Relaxed structures from a DFT study of the etch step *RuO + *O → RuO2(g) (the Ru is an adatom, and takes O from the terrace) on Ru(0001) with 4.0 O per nm² on its terrace

They can include metastable forms and reference structures, such as a clean host or a free molecule. Learned potentials proposed many of the starting structures, and made any amorphous part.

A slab (O5Ru65), relaxed in r2SCAN+rVV10 with the first 32 atoms held:
70
Lattice="10.788 0 0 -5.394 9.3427 0 0 0 22.5" pbc="T T F"
Ru 0 1.557 6
Ru 2.697 1.557 6
Ru 5.394 1.557 6
Ru 8.091 1.557 6
Ru -1.348 3.893 6
Ru 1.349 3.893 6
Ru 4.046 3.893 6
Ru 6.743 3.893 6
Ru -2.697 6.229 6
Ru 0 6.229 6
Ru 2.697 6.229 6
Ru 5.394 6.229 6
Ru -4.045 8.564 6
Ru -1.348 8.564 6
Ru 1.349 8.564 6
Ru 4.046 8.564 6
Ru 1.349 0.779 8.126
Ru 4.045 0.779 8.126
Ru 6.743 0.779 8.126
Ru 9.44 0.779 8.126
Ru 0 3.114 8.126
Ru 2.697 3.114 8.126
Ru 5.394 3.114 8.126
Ru 8.091 3.114 8.126
Ru -1.348 5.45 8.126
Ru 1.349 5.45 8.126
Ru 4.046 5.45 8.126
Ru 6.743 5.45 8.126
Ru -2.697 7.786 8.126
Ru 0 7.786 8.126
Ru 2.697 7.786 8.126
Ru 5.394 7.786 8.126
Ru 2.687 1.545 10.228
Ru 5.386 1.57 10.245
Ru -1.356 3.882 10.236
Ru 6.744 3.886 10.231
Ru -0.017 6.236 10.233
Ru -4.06 8.557 10.241
Ru 4.046 8.559 10.229
Ru 0.003 1.578 10.312
Ru 8.092 1.577 10.278
Ru 1.339 3.887 10.268
Ru 4.045 3.889 10.251
Ru -2.708 6.238 10.299
Ru 2.693 6.242 10.251
Ru 5.387 6.25 10.3
Ru 1.347 8.548 10.255
Ru -1.355 8.554 10.256
Ru 4.102 0.812 12.284
Ru 6.709 0.776 12.277
Ru 2.789 3.039 12.324
Ru 5.341 3.081 12.346
Ru 3.981 5.433 12.312
Ru 1.36 5.588 12.342
Ru -0.027 7.779 12.309
Ru 9.407 0.842 12.356
Ru 1.379 0.868 12.379
Ru 0.014 3.086 12.437
Ru 8.104 3.074 12.403
Ru 6.694 5.51 12.358
Ru -1.341 5.552 12.38
Ru -2.623 7.748 12.368
Ru 5.384 7.744 12.409
Ru 2.647 7.773 12.358
O 6.653 3.934 13.538
O -3.958 8.609 13.533
O -1.345 3.989 13.586
O 3.961 8.63 13.559
Ru 1.696 4.03 14.168
O 1.679 3.983 15.837

A slab (O5Ru65), relaxed in r2SCAN+rVV10 with the first 32 atoms held:
70
Lattice="10.788 0 0 -5.394 9.3427 0 0 0 22.5" pbc="T T F"
Ru 0 1.557 6
Ru 2.697 1.557 6
Ru 5.394 1.557 6
Ru 8.091 1.557 6
Ru -1.348 3.893 6
Ru 1.349 3.893 6
Ru 4.046 3.893 6
Ru 6.743 3.893 6
Ru -2.697 6.229 6
Ru 0 6.229 6
Ru 2.697 6.229 6
Ru 5.394 6.229 6
Ru -4.045 8.564 6
Ru -1.348 8.564 6
Ru 1.349 8.564 6
Ru 4.046 8.564 6
Ru 1.349 0.779 8.126
Ru 4.045 0.779 8.126
Ru 6.743 0.779 8.126
Ru 9.44 0.779 8.126
Ru 0 3.114 8.126
Ru 2.697 3.114 8.126
Ru 5.394 3.114 8.126
Ru 8.091 3.114 8.126
Ru -1.348 5.45 8.126
Ru 1.349 5.45 8.126
Ru 4.046 5.45 8.126
Ru 6.743 5.45 8.126
Ru -2.697 7.786 8.126
Ru 0 7.786 8.126
Ru 2.697 7.786 8.126
Ru 5.394 7.786 8.126
Ru 2.687 1.549 10.244
Ru 0.006 1.557 10.238
Ru 5.396 1.562 10.229
Ru -1.353 3.921 10.238
Ru -2.694 6.238 10.227
Ru 2.694 6.244 10.236
Ru 1.361 8.576 10.243
Ru 8.077 1.543 10.252
Ru 1.337 3.9 10.263
Ru 4.06 3.908 10.257
Ru 6.718 3.906 10.272
Ru 0.006 6.207 10.31
Ru 5.401 6.222 10.275
Ru -4.035 8.564 10.265
Ru -1.37 8.569 10.292
Ru 4.024 8.563 10.26
Ru 1.358 0.761 12.33
Ru 9.451 0.789 12.294
Ru -0.131 3.065 12.325
Ru 2.715 3.075 12.321
Ru 8.095 3.068 12.275
Ru 5.362 7.839 12.284
Ru 3.953 0.763 12.367
Ru 6.786 0.785 12.404
Ru 5.38 3.217 12.373
Ru -1.272 5.41 12.379
Ru 1.32 5.42 12.426
Ru 4.138 5.413 12.368
Ru 6.672 5.409 12.369
Ru -0.028 7.765 12.356
Ru 2.725 7.833 12.403
Ru -2.689 7.885 12.365
O 5.323 1.63 13.522
O -2.703 6.238 13.485
O 2.796 6.204 13.556
O 1.275 8.53 13.602
Ru 1.239 3.545 14.178
O 1.241 3.427 15.844

A slab (O5Ru65), relaxed in r2SCAN+rVV10 with the first 32 atoms held:
70
Lattice="10.788 0 0 -5.394 9.3427 0 0 0 22.5" pbc="T T F"
Ru 0 1.557 6
Ru 2.697 1.557 6
Ru 5.394 1.557 6
Ru 8.091 1.557 6
Ru -1.348 3.893 6
Ru 1.349 3.893 6
Ru 4.046 3.893 6
Ru 6.743 3.893 6
Ru -2.697 6.229 6
Ru 0 6.229 6
Ru 2.697 6.229 6
Ru 5.394 6.229 6
Ru -4.045 8.564 6
Ru -1.348 8.564 6
Ru 1.349 8.564 6
Ru 4.046 8.564 6
Ru 1.349 0.779 8.126
Ru 4.045 0.779 8.126
Ru 6.743 0.779 8.126
Ru 9.44 0.779 8.126
Ru 0 3.114 8.126
Ru 2.697 3.114 8.126
Ru 5.394 3.114 8.126
Ru 8.091 3.114 8.126
Ru -1.348 5.45 8.126
Ru 1.349 5.45 8.126
Ru 4.046 5.45 8.126
Ru 6.743 5.45 8.126
Ru -2.697 7.786 8.126
Ru 0 7.786 8.126
Ru 2.697 7.786 8.126
Ru 5.394 7.786 8.126
Ru -1.351 3.887 10.227
Ru 1.341 3.878 10.245
Ru 4.041 3.876 10.243
Ru 6.742 3.885 10.218
Ru 5.395 6.258 10.25
Ru -4.056 8.568 10.228
Ru 1.344 8.569 10.218
Ru 0.019 1.571 10.277
Ru 2.675 1.556 10.26
Ru 5.409 1.575 10.267
Ru 8.076 1.582 10.28
Ru -2.688 6.242 10.292
Ru -0.011 6.248 10.265
Ru 2.692 6.254 10.266
Ru 4.036 8.542 10.288
Ru -1.36 8.556 10.281
Ru 4.049 0.846 12.286
Ru 6.739 0.825 12.339
Ru 9.42 0.793 12.285
Ru 2.684 3.099 12.322
Ru 1.329 5.407 12.329
Ru 4.087 5.429 12.302
Ru 6.715 5.476 12.346
Ru 1.335 0.875 12.368
Ru 0.064 3.08 12.369
Ru 5.327 3.072 12.363
Ru 8.076 3.059 12.408
Ru -1.32 5.553 12.378
Ru -2.64 7.732 12.373
Ru 5.318 7.734 12.377
Ru -0.102 7.763 12.381
Ru 2.732 7.82 12.433
O -1.275 3.944 13.532
O 6.656 3.917 13.55
O -4.051 8.573 13.489
O 1.252 8.631 13.549
Ru 2.801 5.994 14.184
O 2.839 5.845 15.848

A slab (O3Ru64), relaxed in r2SCAN+rVV10 with the first 32 atoms held:
67
Lattice="10.788 0 0 -5.394 9.3427 0 0 0 22.5" pbc="T T F"
Ru 0 1.557 6
Ru 2.697 1.557 6
Ru 5.394 1.557 6
Ru 8.091 1.557 6
Ru -1.348 3.893 6
Ru 1.349 3.893 6
Ru 4.046 3.893 6
Ru 6.743 3.893 6
Ru -2.697 6.229 6
Ru 0 6.229 6
Ru 2.697 6.229 6
Ru 5.394 6.229 6
Ru -4.045 8.564 6
Ru -1.348 8.564 6
Ru 1.349 8.564 6
Ru 4.046 8.564 6
Ru 1.349 0.779 8.126
Ru 4.045 0.779 8.126
Ru 6.743 0.779 8.126
Ru 9.44 0.779 8.126
Ru 0 3.114 8.126
Ru 2.697 3.114 8.126
Ru 5.394 3.114 8.126
Ru 8.091 3.114 8.126
Ru -1.348 5.45 8.126
Ru 1.349 5.45 8.126
Ru 4.046 5.45 8.126
Ru 6.743 5.45 8.126
Ru -2.697 7.786 8.126
Ru 0 7.786 8.126
Ru 2.697 7.786 8.126
Ru 5.394 7.786 8.126
Ru -1.358 3.883 10.227
Ru 6.745 3.879 10.231
Ru 2.693 6.242 10.247
Ru -4.052 8.565 10.208
Ru 1.343 8.559 10.25
Ru 0.015 1.566 10.285
Ru 2.682 1.558 10.255
Ru 5.399 1.574 10.259
Ru 8.081 1.581 10.271
Ru 1.341 3.886 10.26
Ru 4.048 3.887 10.265
Ru -2.694 6.24 10.301
Ru -0.003 6.235 10.259
Ru 5.388 6.246 10.274
Ru -1.356 8.554 10.26
Ru 4.05 8.552 10.258
Ru 6.749 0.739 12.295
Ru 4.091 0.822 12.291
Ru 9.381 0.776 12.287
Ru 2.679 3.09 12.307
Ru 1.388 5.474 12.287
Ru 4.001 5.495 12.295
Ru 6.707 5.481 12.348
Ru -0.039 7.786 12.307
Ru 2.721 7.802 12.303
Ru 1.346 0.87 12.376
Ru 0.073 3.075 12.372
Ru 5.315 3.071 12.372
Ru 8.085 3.065 12.409
Ru -1.322 5.548 12.373
Ru -2.626 7.735 12.371
Ru 5.311 7.735 12.365
O -1.257 3.948 13.533
O 6.647 3.921 13.543
O -4.053 8.563 13.484

A slab (O3Ru64), relaxed in r2SCAN+rVV10 with the first 32 atoms held:
67
Lattice="10.788 0 0 -5.394 9.3427 0 0 0 22.5" pbc="T T F"
Ru 0 1.557 6
Ru 2.697 1.557 6
Ru 5.394 1.557 6
Ru 8.091 1.557 6
Ru -1.348 3.893 6
Ru 1.349 3.893 6
Ru 4.046 3.893 6
Ru 6.743 3.893 6
Ru -2.697 6.229 6
Ru 0 6.229 6
Ru 2.697 6.229 6
Ru 5.394 6.229 6
Ru -4.045 8.564 6
Ru -1.348 8.564 6
Ru 1.349 8.564 6
Ru 4.046 8.564 6
Ru 1.349 0.779 8.126
Ru 4.045 0.779 8.126
Ru 6.743 0.779 8.126
Ru 9.44 0.779 8.126
Ru 0 3.114 8.126
Ru 2.697 3.114 8.126
Ru 5.394 3.114 8.126
Ru 8.091 3.114 8.126
Ru -1.348 5.45 8.126
Ru 1.349 5.45 8.126
Ru 4.046 5.45 8.126
Ru 6.743 5.45 8.126
Ru -2.697 7.786 8.126
Ru 0 7.786 8.126
Ru 2.697 7.786 8.126
Ru 5.394 7.786 8.126
Ru -0.006 1.561 10.213
Ru 5.392 1.561 10.214
Ru -2.701 6.229 10.214
Ru 2.694 1.537 10.284
Ru 8.088 1.529 10.285
Ru -1.326 3.909 10.285
Ru 1.327 3.899 10.259
Ru 4.062 3.9 10.259
Ru 6.716 3.908 10.285
Ru -0.008 6.21 10.259
Ru 2.692 6.231 10.257
Ru 5.396 6.21 10.26
Ru -4.03 8.576 10.284
Ru -1.369 8.576 10.284
Ru 1.361 8.581 10.259
Ru 4.029 8.58 10.259
Ru 8.089 3.116 12.282
Ru 2.693 3.165 12.282
Ru 1.321 5.437 12.311
Ru 4.066 5.438 12.309
Ru 0.039 7.763 12.281
Ru 2.694 7.816 12.311
Ru 5.348 7.763 12.282
Ru 1.423 0.736 12.375
Ru 3.964 0.736 12.377
Ru 6.819 0.732 12.37
Ru 9.355 0.731 12.371
Ru 0 3.211 12.37
Ru 5.389 3.21 12.369
Ru -1.27 5.407 12.369
Ru 6.657 5.407 12.369
Ru -2.7 7.878 12.376
O -0.003 1.559 13.491
O 5.389 1.559 13.492
O -2.701 6.232 13.492

A slab (O3Ru64), relaxed in r2SCAN+rVV10 with the first 32 atoms held:
67
Lattice="10.788 0 0 -5.394 9.3427 0 0 0 22.5" pbc="T T F"
Ru 0 1.557 6
Ru 2.697 1.557 6
Ru 5.394 1.557 6
Ru 8.091 1.557 6
Ru -1.348 3.893 6
Ru 1.349 3.893 6
Ru 4.046 3.893 6
Ru 6.743 3.893 6
Ru -2.697 6.229 6
Ru 0 6.229 6
Ru 2.697 6.229 6
Ru 5.394 6.229 6
Ru -4.045 8.564 6
Ru -1.348 8.564 6
Ru 1.349 8.564 6
Ru 4.046 8.564 6
Ru 1.349 0.779 8.126
Ru 4.045 0.779 8.126
Ru 6.743 0.779 8.126
Ru 9.44 0.779 8.126
Ru 0 3.114 8.126
Ru 2.697 3.114 8.126
Ru 5.394 3.114 8.126
Ru 8.091 3.114 8.126
Ru -1.348 5.45 8.126
Ru 1.349 5.45 8.126
Ru 4.046 5.45 8.126
Ru 6.743 5.45 8.126
Ru -2.697 7.786 8.126
Ru 0 7.786 8.126
Ru 2.697 7.786 8.126
Ru 5.394 7.786 8.126
Ru 2.682 1.565 10.244
Ru -1.349 3.893 10.212
Ru 5.388 6.231 10.206
Ru 1.345 8.566 10.212
Ru 5.399 1.547 10.261
Ru 0.01 1.577 10.258
Ru 8.07 1.569 10.285
Ru 1.336 3.874 10.259
Ru 4.035 3.902 10.263
Ru 6.75 3.898 10.276
Ru -2.697 6.219 10.276
Ru -0.021 6.241 10.285
Ru 2.717 6.239 10.28
Ru 4.046 8.541 10.281
Ru -4.059 8.567 10.263
Ru -1.337 8.565 10.261
Ru 1.323 0.775 12.308
Ru 3.986 0.813 12.291
Ru 9.485 0.75 12.286
Ru 2.686 3.137 12.308
Ru 5.412 3.053 12.297
Ru 1.394 5.424 12.286
Ru -2.635 7.802 12.297
Ru 2.711 7.777 12.35
Ru 6.74 0.874 12.375
Ru 0.071 3.073 12.371
Ru 7.999 3.086 12.371
Ru 3.953 5.412 12.37
Ru 6.753 5.444 12.358
Ru -1.37 5.544 12.371
Ru -0.083 7.741 12.374
Ru 5.38 7.884 12.37
O -1.355 3.897 13.49
O 5.357 6.249 13.496
O 1.316 8.583 13.505

A slab (O5Ru65), relaxed in r2SCAN+rVV10 with the first 32 atoms held:
70
Lattice="10.788 0 0 -5.394 9.3427 0 0 0 22.5" pbc="T T F"
Ru 0 1.557 6
Ru 2.697 1.557 6
Ru 5.394 1.557 6
Ru 8.091 1.557 6
Ru -1.348 3.893 6
Ru 1.349 3.893 6
Ru 4.046 3.893 6
Ru 6.743 3.893 6
Ru -2.697 6.229 6
Ru 0 6.229 6
Ru 2.697 6.229 6
Ru 5.394 6.229 6
Ru -4.045 8.564 6
Ru -1.348 8.564 6
Ru 1.349 8.564 6
Ru 4.046 8.564 6
Ru 1.349 0.779 8.126
Ru 4.045 0.779 8.126
Ru 6.743 0.779 8.126
Ru 9.44 0.779 8.126
Ru 0 3.114 8.126
Ru 2.697 3.114 8.126
Ru 5.394 3.114 8.126
Ru 8.091 3.114 8.126
Ru -1.348 5.45 8.126
Ru 1.349 5.45 8.126
Ru 4.046 5.45 8.126
Ru 6.743 5.45 8.126
Ru -2.697 7.786 8.126
Ru 0 7.786 8.126
Ru 2.697 7.786 8.126
Ru 5.394 7.786 8.126
Ru 2.678 1.523 10.226
Ru -1.356 3.893 10.226
Ru 5.414 6.261 10.226
Ru -4.051 8.567 10.201
Ru 1.344 8.57 10.226
Ru 0.018 1.569 10.266
Ru 5.413 1.579 10.275
Ru 8.053 1.579 10.286
Ru 1.337 3.893 10.258
Ru 4.049 3.891 10.259
Ru 6.733 3.866 10.275
Ru -2.672 6.239 10.287
Ru -0.001 6.229 10.301
Ru 2.691 6.239 10.258
Ru -1.345 8.538 10.287
Ru 4.044 8.543 10.266
Ru 4.033 0.796 12.274
Ru 9.429 0.785 12.271
Ru 2.571 2.982 12.291
Ru 6.722 5.453 12.274
Ru 4.097 5.625 12.291
Ru 1.335 0.858 12.352
Ru 6.737 0.881 12.375
Ru 0.04 3.052 12.358
Ru 8 3.068 12.375
Ru 1.402 5.419 12.445
Ru -1.353 5.542 12.379
Ru -2.618 7.74 12.374
Ru -0.082 7.744 12.379
Ru 2.771 7.782 12.358
Ru 5.318 7.758 12.352
Ru 5.428 3.095 12.501
O -1.371 3.887 13.492
O -4.046 8.565 13.493
O 1.343 8.586 13.492
Ru 3.398 4.266 14.097
O 4.971 3.357 14.413
O 1.799 5.19 14.358

A slab (O5Ru65), relaxed in r2SCAN+rVV10 with the first 32 atoms held:
70
Lattice="10.788 0 0 -5.394 9.3427 0 0 0 22.5" pbc="T T F"
Ru 0 1.557 6
Ru 2.697 1.557 6
Ru 5.394 1.557 6
Ru 8.091 1.557 6
Ru -1.348 3.893 6
Ru 1.349 3.893 6
Ru 4.046 3.893 6
Ru 6.743 3.893 6
Ru -2.697 6.229 6
Ru 0 6.229 6
Ru 2.697 6.229 6
Ru 5.394 6.229 6
Ru -4.045 8.564 6
Ru -1.348 8.564 6
Ru 1.349 8.564 6
Ru 4.046 8.564 6
Ru 1.349 0.779 8.126
Ru 4.045 0.779 8.126
Ru 6.743 0.779 8.126
Ru 9.44 0.779 8.126
Ru 0 3.114 8.126
Ru 2.697 3.114 8.126
Ru 5.394 3.114 8.126
Ru 8.091 3.114 8.126
Ru -1.348 5.45 8.126
Ru 1.349 5.45 8.126
Ru 4.046 5.45 8.126
Ru 6.743 5.45 8.126
Ru -2.697 7.786 8.126
Ru 0 7.786 8.126
Ru 2.697 7.786 8.126
Ru 5.394 7.786 8.126
Ru -1.353 3.898 10.232
Ru 2.672 6.26 10.244
Ru 5.413 6.259 10.244
Ru -4.048 8.575 10.213
Ru 1.342 8.575 10.214
Ru 0.028 1.567 10.262
Ru 2.685 1.565 10.263
Ru 5.404 1.567 10.261
Ru 8.058 1.566 10.262
Ru 1.351 3.874 10.252
Ru 4.042 3.882 10.256
Ru 6.735 3.873 10.254
Ru -2.682 6.239 10.28
Ru -0.021 6.24 10.28
Ru -1.352 8.543 10.288
Ru 4.043 8.535 10.255
Ru 4.043 0.828 12.28
Ru 9.437 0.778 12.259
Ru 0.039 3.039 12.346
Ru 8.049 3.039 12.347
Ru 4.042 5.639 12.28
Ru 1.339 0.867 12.356
Ru 6.748 0.868 12.357
Ru 1.406 5.401 12.353
Ru 6.679 5.402 12.354
Ru -1.351 5.547 12.378
Ru -2.627 7.736 12.371
Ru -0.075 7.736 12.371
Ru 2.762 7.78 12.352
Ru 5.325 7.779 12.351
Ru 2.597 3.059 12.45
Ru 5.492 3.058 12.453
O -1.35 3.906 13.482
O -4.032 8.576 13.502
O 1.326 8.575 13.502
O 2.046 4.274 13.971
O 6.035 4.275 13.971
Ru 4.04 4.235 14.106

A slab (O5Ru65), relaxed in r2SCAN+rVV10 with the first 32 atoms held:
70
Lattice="10.788 0 0 -5.394 9.3427 0 0 0 22.5" pbc="T T F"
Ru 0 1.557 6
Ru 2.697 1.557 6
Ru 5.394 1.557 6
Ru 8.091 1.557 6
Ru -1.348 3.893 6
Ru 1.349 3.893 6
Ru 4.046 3.893 6
Ru 6.743 3.893 6
Ru -2.697 6.229 6
Ru 0 6.229 6
Ru 2.697 6.229 6
Ru 5.394 6.229 6
Ru -4.045 8.564 6
Ru -1.348 8.564 6
Ru 1.349 8.564 6
Ru 4.046 8.564 6
Ru 1.349 0.779 8.126
Ru 4.045 0.779 8.126
Ru 6.743 0.779 8.126
Ru 9.44 0.779 8.126
Ru 0 3.114 8.126
Ru 2.697 3.114 8.126
Ru 5.394 3.114 8.126
Ru 8.091 3.114 8.126
Ru -1.348 5.45 8.126
Ru 1.349 5.45 8.126
Ru 4.046 5.45 8.126
Ru 6.743 5.45 8.126
Ru -2.697 7.786 8.126
Ru 0 7.786 8.126
Ru 2.697 7.786 8.126
Ru 5.394 7.786 8.126
Ru 5.393 1.531 10.21
Ru 8.094 1.573 10.247
Ru -1.347 3.9 10.224
Ru 2.675 6.25 10.2
Ru -4.041 8.559 10.232
Ru -1.36 8.55 10.232
Ru 1.343 8.559 10.242
Ru 4.047 8.551 10.245
Ru 0.014 1.577 10.285
Ru 2.693 1.574 10.29
Ru 1.355 3.873 10.275
Ru 4.04 3.894 10.259
Ru 6.744 3.893 10.265
Ru -2.699 6.235 10.315
Ru -0.024 6.236 10.281
Ru 5.393 6.234 10.26
Ru 4.094 0.815 12.343
Ru 6.795 0.821 12.276
Ru 9.403 0.752 12.277
Ru 5.516 2.953 12.305
Ru 1.363 5.51 12.279
Ru 3.985 5.655 12.297
Ru 2.688 7.781 12.287
Ru 5.344 7.792 12.345
Ru 1.322 0.886 12.381
Ru 0.092 3.071 12.382
Ru 8.05 3.06 12.356
Ru -1.354 5.498 12.366
Ru -2.701 7.742 12.412
Ru 0.079 7.742 12.362
Ru 2.673 3.087 12.491
Ru 6.684 5.433 12.451
O -1.33 3.871 13.498
O -4.129 8.645 13.547
O -1.256 8.596 13.538
Ru 4.686 4.281 14.079
O 3.118 3.366 14.403
O 6.271 5.213 14.362
